Relaxed crystal structures

CsLa4InTe4 (R-3m), relaxed in r2SCAN+rVV10:
{"group": "R-3m", "cell": {"a": 4.617, "c": 60.875}, "sites": [["Cs", "3a", 0, 0, 0], ["In", "3b", 0, 0, 0.5], ["Te", "6c", 0, 0, 0.2892], ["La", "6c", 0, 0, 0.4071], ["Te", "6c", 0, 0, 0.1044], ["La", "6c", 0, 0, 0.1974]]}

CsLa4InTe4 (P2/m), relaxed in r2SCAN+rVV10:
{"group": "P2/m", "cell": {"a": 8.095, "b": 4.553, "c": 20.554, "beta": 96.66}, "sites": [["Te", "1a", 0, 0, 0], ["Te", "1e", 0.5, 0.5, 0], ["La", "2m", 0.6898, 0, 0.0939], ["La", "2n", 0.2011, 0.5, 0.0936], ["In", "2m", 0.3947, 0, 0.1839], ["Te", "2n", 0.8954, 0.5, 0.185], ["La", "2m", 0.1003, 0, 0.2808], ["La", "2n", 0.5913, 0.5, 0.2804], ["Te", "2m", 0.7927, 0, 0.3667], ["Te", "2n", 0.2882, 0.5, 0.369], ["Cs", "1g", 0.5, 0, 0.5], ["Cs", "1f", 0, 0.5, 0.5]]}

RbLa4InTe4 (P2/m), relaxed in r2SCAN+rVV10:
{"group": "P2/m", "cell": {"a": 8.085, "b": 4.551, "c": 20.12, "beta": 96.82}, "sites": [["Te", "1a", 0, 0, 0], ["Te", "1e", 0.5, 0.5, 0], ["La", "2m", 0.6905, 0, 0.096], ["La", "2n", 0.2018, 0.5, 0.0958], ["In", "2m", 0.3961, 0, 0.1882], ["Te", "2n", 0.8969, 0.5, 0.1893], ["La", "2m", 0.1025, 0, 0.2873], ["La", "2n", 0.5934, 0.5, 0.2869], ["Te", "2m", 0.7955, 0, 0.3752], ["Te", "2n", 0.291, 0.5, 0.3777], ["Rb", "1g", 0.5, 0, 0.5], ["Rb", "1f", 0, 0.5, 0.5]]}

RbLa4InTe4 (P2/m), relaxed in PBEsol:
{"group": "P2/m", "cell": {"a": 7.976, "b": 4.496, "c": 19.958, "beta": 96.8}, "sites": [["Te", "1a", 0, 0, 0], ["Te", "1e", 0.5, 0.5, 0], ["La", "2m", 0.6942, 0, 0.0942], ["La", "2n", 0.1993, 0.5, 0.0937], ["In", "2m", 0.396, 0, 0.1873], ["Te", "2n", 0.8966, 0.5, 0.1885], ["La", "2m", 0.1, 0, 0.2857], ["La", "2n", 0.5954, 0.5, 0.2858], ["Te", "2m", 0.795, 0, 0.3744], ["Te", "2n", 0.291, 0.5, 0.3759], ["Rb", "1g", 0.5, 0, 0.5], ["Rb", "1f", 0, 0.5, 0.5]]}

RbLa2InGeTe2 (P63/mmc), relaxed in r2SCAN+rVV10:
{"group": "P6_3/mmc", "cell": {"a": 4.542, "c": 26.876}, "sites": [["Rb", "2a", 0, 0, 0], ["Te", "4f", "1/3", "2/3", 0.0952], ["La", "4e", 0, 0, 0.1647], ["In", "2c", "1/3", "2/3", 0.25], ["Ge", "2d", "1/3", "2/3", 0.75]]}

RbLa4InTe4 (C2/m), relaxed in r2SCAN+rVV10:
{"group": "C2/m", "cell": {"a": 7.993, "b": 14.019, "c": 19.881, "beta": 98.13}, "sites": [["In", "2a", 0, 0, 0], ["Te", "4g", 0, 0.3318, 0], ["La", "4i", 0.6983, 0, 0.0939], ["La", "8j", 0.6982, 0.3346, 0.094], ["In", "4i", 0.3965, 0, 0.1856], ["Te", "8j", 0.395, 0.3328, 0.1897], ["La", "4i", 0.1029, 0, 0.2849], ["La", "8j", 0.091, 0.3371, 0.2855], ["Te", "4i", 0.7958, 0, 0.3751], ["Te", "8j", 0.7892, 0.3318, 0.3753], ["Rb", "2d", 0, 0.5, 0.5], ["Rb", "4h", 0, 0.1668, 0.5]]}

KLa4InTe4 (P2/m), relaxed in r2SCAN+rVV10:
{"group": "P2/m", "cell": {"a": 8.068, "b": 4.541, "c": 19.781, "beta": 96.94}, "sites": [["Te", "1a", 0, 0, 0], ["Te", "1e", 0.5, 0.5, 0], ["La", "2m", 0.6913, 0, 0.098], ["La", "2n", 0.2024, 0.5, 0.0977], ["In", "2m", 0.3974, 0, 0.1919], ["Te", "2n", 0.8982, 0.5, 0.1931], ["La", "2m", 0.1045, 0, 0.293], ["La", "2n", 0.5954, 0.5, 0.2925], ["Te", "2m", 0.7981, 0, 0.3826], ["Te", "2n", 0.2937, 0.5, 0.3853], ["K", "1g", 0.5, 0, 0.5], ["K", "1f", 0, 0.5, 0.5]]}

RbLa4InSb2Te2 (R-3m), relaxed in r2SCAN+rVV10:
{"group": "R-3m", "cell": {"a": 4.583, "c": 61.235}, "sites": [["Rb", "3a", 0, 0, 0], ["In", "3b", 0, 0, 0.5], ["Te", "6c", 0, 0, 0.2929], ["La", "6c", 0, 0, 0.4033], ["Sb", "6c", 0, 0, 0.1016], ["La", "6c", 0, 0, 0.2016]]}

RbLa4InTe4 (C2/m), relaxed in r2SCAN+rVV10:
{"group": "C2/m", "cell": {"a": 7.994, "b": 14.073, "c": 39.255, "beta": 93.33}, "sites": [["La", "2a", 0, 0, 0], ["La", "4g", 0, 0.3341, 0], ["In", "4i", 0.3504, 0, 0.047], ["Te", "8j", 0.3499, 0.3322, 0.0469], ["La", "4i", 0.6998, 0, 0.0936], ["La", "8j", 0.6995, 0.3339, 0.0939], ["In", "4i", 0.0506, 0, 0.1406], ["Te", "8j", 0.0494, 0.332, 0.1409], ["La", "4i", 0.3981, 0, 0.1875], ["La", "8j", 0.3982, 0.3349, 0.1879], ["In", "4i", 0.7461, 0, 0.2338], ["Te", "8j", 0.7491, 0.3327, 0.2358], ["La", "4i", 0.0884, 0, 0.2835], ["La", "8j", 0.1008, 0.3372, 0.2839], ["Te", "4i", 0.4402, 0, 0.3288], ["Te", "8j", 0.4473, 0.3317, 0.3288], ["Rb", "4i", 0.7982, 0, 0.3912], ["Rb", "8j", 0.7986, 0.3333, 0.3917], ["Te", "4i", 0.1516, 0, 0.4541], ["Te", "8j", 0.152, 0.3335, 0.4541], ["La", "2d", 0, 0.5, 0.5], ["La", "4h", 0, 0.1667, 0.5]]}

RbLa4InTe4 (P-3m1), relaxed in r2SCAN+rVV10:
{"group": "P-3m1", "cell": {"a": 4.634, "c": 39.643}, "sites": [["In", "2d", "1/3", "2/3", 0.0097], ["La", "2c", 0, 0, 0.0572], ["Te", "2d", "1/3", "2/3", 0.8949], ["La", "2d", "1/3", "2/3", 0.1519], ["Te", "2c", 0, 0, 0.1976], ["La", "2d", "1/3", "2/3", 0.7562], ["Te", "2d", "1/3", "2/3", 0.2902], ["La", "2c", 0, 0, 0.3362], ["Te", "2d", "1/3", "2/3", 0.6177], ["Rb", "2d", "1/3", "2/3", 0.4421]]}

RbLa3In2Te3 (P3m1), relaxed in r2SCAN+rVV10:
{"group": "P3m1", "cell": {"a": 4.684, "c": 16.709}, "sites": [["Rb", "1c", "2/3", "1/3", 0], ["Te", "1b", "1/3", "2/3", 0.1432], ["La", "1a", 0, 0, 0.2485], ["In", "1c", "2/3", "1/3", 0.3679], ["In", "1b", "1/3", "2/3", 0.4137], ["La", "1a", 0, 0, 0.5221], ["Te", "1c", "2/3", "1/3", 0.6366], ["La", "1b", "1/3", "2/3", 0.7464], ["Te", "1a", 0, 0, 0.8512]]}

KLa3In2Te3 (P3m1), relaxed in r2SCAN+rVV10:
{"group": "P3m1", "cell": {"a": 4.676, "c": 16.355}, "sites": [["K", "1c", "2/3", "1/3", 0], ["Te", "1b", "1/3", "2/3", 0.1343], ["La", "1a", 0, 0, 0.2424], ["In", "1c", "2/3", "1/3", 0.3644], ["In", "1b", "1/3", "2/3", 0.4114], ["La", "1a", 0, 0, 0.5222], ["Te", "1c", "2/3", "1/3", 0.6396], ["La", "1b", "1/3", "2/3", 0.7522], ["Te", "1a", 0, 0, 0.8595]]}

K2La5In2Te6 (P-3m1), relaxed in r2SCAN+rVV10:
{"group": "P-3m1", "cell": {"a": 4.659, "c": 28.158}, "sites": [["In", "2d", "1/3", "2/3", 0.013], ["La", "2c", 0, 0, 0.0797], ["Te", "2d", "1/3", "2/3", 0.8527], ["La", "2d", "1/3", "2/3", 0.2127], ["Te", "2c", 0, 0, 0.276], ["K", "2d", "1/3", "2/3", 0.6439], ["Te", "2d", "1/3", "2/3", 0.4363], ["La", "1b", 0, 0, 0.5]]}

Rb2La5In2Te6 (P-3m1), relaxed in r2SCAN+rVV10:
{"group": "P-3m1", "cell": {"a": 4.671, "c": 28.856}, "sites": [["In", "2d", "1/3", "2/3", 0.0126], ["La", "2c", 0, 0, 0.0776], ["Te", "2d", "1/3", "2/3", 0.8566], ["La", "2d", "1/3", "2/3", 0.207], ["Te", "2c", 0, 0, 0.2685], ["Rb", "2d", "1/3", "2/3", 0.6468], ["Te", "2d", "1/3", "2/3", 0.438], ["La", "1b", 0, 0, 0.5]]}

K2La5In2Te6 (R-3m), relaxed in r2SCAN+rVV10:
{"group": "R-3m", "cell": {"a": 4.598, "c": 88.512}, "sites": [["In", "6c", 0, 0, 0.3261], ["La", "6c", 0, 0, 0.3643], ["Te", "6c", 0, 0, 0.0527], ["La", "6c", 0, 0, 0.2591], ["Te", "6c", 0, 0, 0.428], ["K", "6c", 0, 0, 0.1204], ["Te", "6c", 0, 0, 0.1873], ["La", "3b", 0, 0, 0.5]]}

K2La5In2Te6 (P63mc), relaxed in r2SCAN+rVV10:
{"group": "P6_3mc", "cell": {"a": 4.651, "c": 56.506}, "sites": [["In", "2b", "1/3", "2/3", 0.0053], ["In", "2b", "1/3", "2/3", 0.4947], ["La", "2a", 0, 0, 0.0399], ["Te", "2b", "1/3", "2/3", 0.5733], ["La", "2b", "1/3", "2/3", 0.1059], ["Te", "2a", 0, 0, 0.1375], ["K", "2b", "1/3", "2/3", 0.6775], ["Te", "2b", "1/3", "2/3", 0.2175], ["La", "2a", 0, 0, 0.2493], ["Te", "2b", "1/3", "2/3", 0.7811], ["K", "2b", "1/3", "2/3", 0.3212], ["Te", "2a", 0, 0, 0.3611], ["La", "2b", "1/3", "2/3", 0.8927], ["Te", "2b", "1/3", "2/3", 0.4252], ["La", "2a", 0, 0, 0.4598]]}

K2La5In2Te6 (P-3m1), relaxed in PBEsol:
{"group": "P-3m1", "cell": {"a": 4.627, "c": 27.856}, "sites": [["In", "2d", "1/3", "2/3", 0.0126], ["La", "2c", 0, 0, 0.0796], ["Te", "2d", "1/3", "2/3", 0.8544], ["La", "2d", "1/3", "2/3", 0.2105], ["Te", "2c", 0, 0, 0.2736], ["K", "2d", "1/3", "2/3", 0.6449], ["Te", "2d", "1/3", "2/3", 0.4366], ["La", "1b", 0, 0, 0.5]]}
